Relaxed structures: C2/m TaAs2(20-1) on P63/mmc NiSb(0001)

4 cells of TaAs2(20-1) on 7 of NiSb(0001), with [010] along [1-100]; the film is strained by +0.7% and −0.5% in the plane and +0.1% along its normal. The learned potential PET-MAD placed the film on the substrate, for up to three pairs of terminations. DFT then relaxed up to 6 Å on each side of the interface, with the rest of the substrate held and the rest of the film rigid, and the same atoms of each slab alone.

The interface (48 As, 35 Ni, 35 Sb and 24 Ta atoms), relaxed in r2SCAN+rVV10:
142
Lattice="0 6.7807 0 -13.7019 -3.3903 0 0 0 38.4" pbc="T T F"
Sb -11.744 -2.263 6.733
Sb -9.787 1.128 6.733
Sb -5.872 1.128 6.733
Sb -1.957 1.128 6.733
Sb -7.829 4.518 6.733
Sb -3.914 4.518 6.733
Sb 0 4.518 6.733
Ni -11.743 -0.001 7.95
Ni -7.828 -0.001 7.95
Ni -3.913 -0.001 7.95
Ni -13.7 3.389 7.95
Ni -9.785 3.389 7.95
Ni -5.87 3.389 7.95
Ni -1.955 3.389 7.95
Sb -13.7 -1.13 9.144
Sb -9.785 -1.13 9.144
Sb -5.87 -1.13 9.144
Sb -11.742 2.261 9.144
Sb -7.827 2.261 9.144
Sb -3.912 2.261 9.144
Sb -1.955 5.651 9.144
Ni -11.746 -0.001 10.491
Ni -7.831 -0.001 10.491
Ni -3.916 -0.001 10.491
Ni -9.788 3.389 10.491
Ni -5.874 3.389 10.491
Ni -1.959 3.389 10.491
Ni -0.001 6.779 10.491
Sb -11.745 -2.26 11.737
Sb -9.787 1.13 11.737
Sb -5.872 1.13 11.737
Sb -1.957 1.13 11.737
Sb -7.83 4.52 11.737
Sb -3.915 4.52 11.737
Sb 0 4.52 11.737
Ni -11.745 0 13.012
Ni -7.83 0 13.012
Ni -3.915 0 13.012
Ni 0 0 13.012
Ni -9.787 3.39 13.012
Ni -5.872 3.39 13.012
Ni -1.957 3.39 13.012
Sb -0.012 2.307 14.247
Sb -9.767 -1.085 14.284
Sb -5.872 -1.147 14.34
Sb -7.83 2.235 14.317
Sb -3.929 2.232 14.329
Sb -11.741 2.258 14.254
Sb -1.964 5.631 14.293
Ni -13.679 -3.341 15.393
Ni -9.823 3.427 15.456
Ni -3.865 -0.066 15.616
Ni -11.746 0.051 15.559
Ni -5.927 3.343 15.596
Ni -1.984 3.366 15.586
Ni -7.809 -0.018 15.667
Sb -11.768 -2.136 16.749
Sb -0.045 4.494 16.841
Sb -9.788 1.144 16.924
Sb -1.865 1.125 16.876
Sb -7.932 4.496 16.924
Sb -5.777 0.998 16.997
Sb -3.973 4.434 16.967
Ni -13.565 3.354 17.712
Ni -9.995 3.419 17.846
Ni -5.987 3.313 18.075
Ni -3.662 -0.08 18.172
Ni -11.793 0.013 18.188
Ni -1.983 3.354 18.209
Ni -7.853 -0.046 18.335
As -9.844 -0.107 19.64
As -0.007 3.289 19.648
As -2.883 1.647 19.75
As -6.713 1.686 19.701
As -6.643 5.015 19.664
As -2.844 5.037 19.76
As -13.659 3.292 19.856
As -9.678 3.277 20.001
Ta -11.65 -1.831 20.478
Ta -11.647 1.635 20.519
Ta -4.791 3.327 20.537
Ta -4.784 -0.057 20.566
Ta -7.636 -0.072 21.549
Ta -0.777 1.62 21.627
Ta -7.6 3.333 21.636
Ta -0.766 4.993 21.635
As -9.601 -1.754 22.176
As -2.733 -0.079 22.202
As -9.589 1.593 22.198
As -2.721 3.312 22.185
As -12.491 -0.092 22.396
As -5.656 5.031 22.447
As -5.669 1.619 22.451
As -12.504 3.312 22.47
As -7.328 -0.076 24.308
As -0.482 1.617 24.332
As -7.336 3.315 24.334
As -0.481 5.006 24.331
As -10.259 -1.771 24.545
As -3.408 -0.076 24.545
As -10.259 1.619 24.545
As -3.408 3.315 24.545
Ta -12.221 -0.079 25.146
Ta -5.37 1.616 25.146
Ta -12.221 3.311 25.146
Ta -5.37 5.007 25.146
Ta -8.196 -1.769 26.247
Ta -1.345 -0.074 26.247
Ta -8.196 1.621 26.247
Ta -1.345 3.317 26.247
As -10.157 -0.088 26.848
As -3.306 1.607 26.848
As -10.157 3.302 26.848
As -3.306 4.997 26.848
As -13.075 -1.766 27.073
As -6.224 -0.071 27.073
As -13.075 1.625 27.073
As -6.224 3.32 27.073
As -7.912 -1.765 28.927
As -1.061 -0.069 28.927
As -7.912 1.626 28.927
As -1.061 3.321 28.927
As -10.84 -0.071 29.2
As -3.989 1.624 29.2
As -10.84 3.319 29.2
As -3.989 5.014 29.2
Ta -12.796 -1.764 29.797
Ta -5.945 -0.069 29.797
Ta -12.796 1.626 29.797
Ta -5.945 3.321 29.797
Ta -8.764 -0.068 30.825
Ta -1.913 1.627 30.825
Ta -8.764 3.322 30.825
Ta -1.913 5.017 30.825
As -10.666 -1.765 31.486
As -3.815 -0.07 31.486
As -10.666 1.626 31.486
As -3.815 3.321 31.486
As -6.887 1.628 31.727
As -0.036 3.323 31.727
As -6.887 5.018 31.727
As -0.036 6.713 31.727

The strained slab of C2/m TaAs2(20-1) alone (48 As and 24 Ta atoms), relaxed in r2SCAN+rVV10:
72
Lattice="0 6.7807 0 -13.7019 -3.3903 0 0 0 25.6" pbc="T T F"
As -13.59 -0.037 6.781
As -6.739 1.658 6.781
As -13.59 3.353 6.781
As -6.739 5.048 6.781
As -9.789 -0.032 6.96
As -2.938 1.663 6.96
As -9.789 3.358 6.96
As -2.938 5.053 6.96
Ta -11.711 -1.731 7.657
Ta -4.86 -0.036 7.657
Ta -11.711 1.659 7.657
Ta -4.86 3.354 7.657
Ta -7.637 -0.037 8.707
Ta -0.785 1.659 8.706
Ta -7.637 3.354 8.707
Ta -0.785 5.049 8.706
As -9.611 -1.734 9.233
As -2.76 -0.039 9.233
As -9.611 1.656 9.233
As -2.76 3.352 9.233
As -12.546 -0.037 9.552
As -5.695 1.658 9.552
As -12.546 3.353 9.552
As -5.695 5.048 9.552
As -7.374 -0.036 11.42
As -0.523 1.659 11.42
As -7.374 3.354 11.42
As -0.523 5.05 11.42
As -10.297 -1.73 11.646
As -3.446 -0.035 11.646
As -10.297 1.66 11.646
As -3.446 3.356 11.646
Ta -12.259 -0.038 12.246
Ta -5.408 1.657 12.246
Ta -12.259 3.352 12.246
Ta -5.408 5.048 12.246
Ta -8.234 -1.728 13.348
Ta -1.383 -0.033 13.348
Ta -8.234 1.662 13.348
Ta -1.383 3.358 13.348
As -10.194 -0.047 13.949
As -3.343 1.648 13.949
As -10.194 3.343 13.949
As -3.343 5.038 13.949
As -13.112 -1.725 14.173
As -6.261 -0.03 14.173
As -13.112 1.666 14.173
As -6.261 3.361 14.173
As -7.95 -1.724 16.028
As -1.099 -0.028 16.028
As -7.95 1.667 16.028
As -1.099 3.362 16.028
As -10.878 -0.03 16.301
As -4.027 1.665 16.301
As -10.878 3.36 16.301
As -4.027 5.055 16.301
Ta -12.833 -1.723 16.898
Ta -5.982 -0.028 16.898
Ta -12.833 1.667 16.898
Ta -5.982 3.362 16.898
Ta -8.802 -0.027 17.926
Ta -1.951 1.668 17.926
Ta -8.802 3.363 17.926
Ta -1.951 5.058 17.926
As -10.703 -1.724 18.587
As -3.852 -0.029 18.587
As -10.703 1.667 18.587
As -3.852 3.362 18.587
As -6.925 1.669 18.827
As -0.074 3.364 18.827
As -6.925 5.059 18.827
As -0.074 6.754 18.827
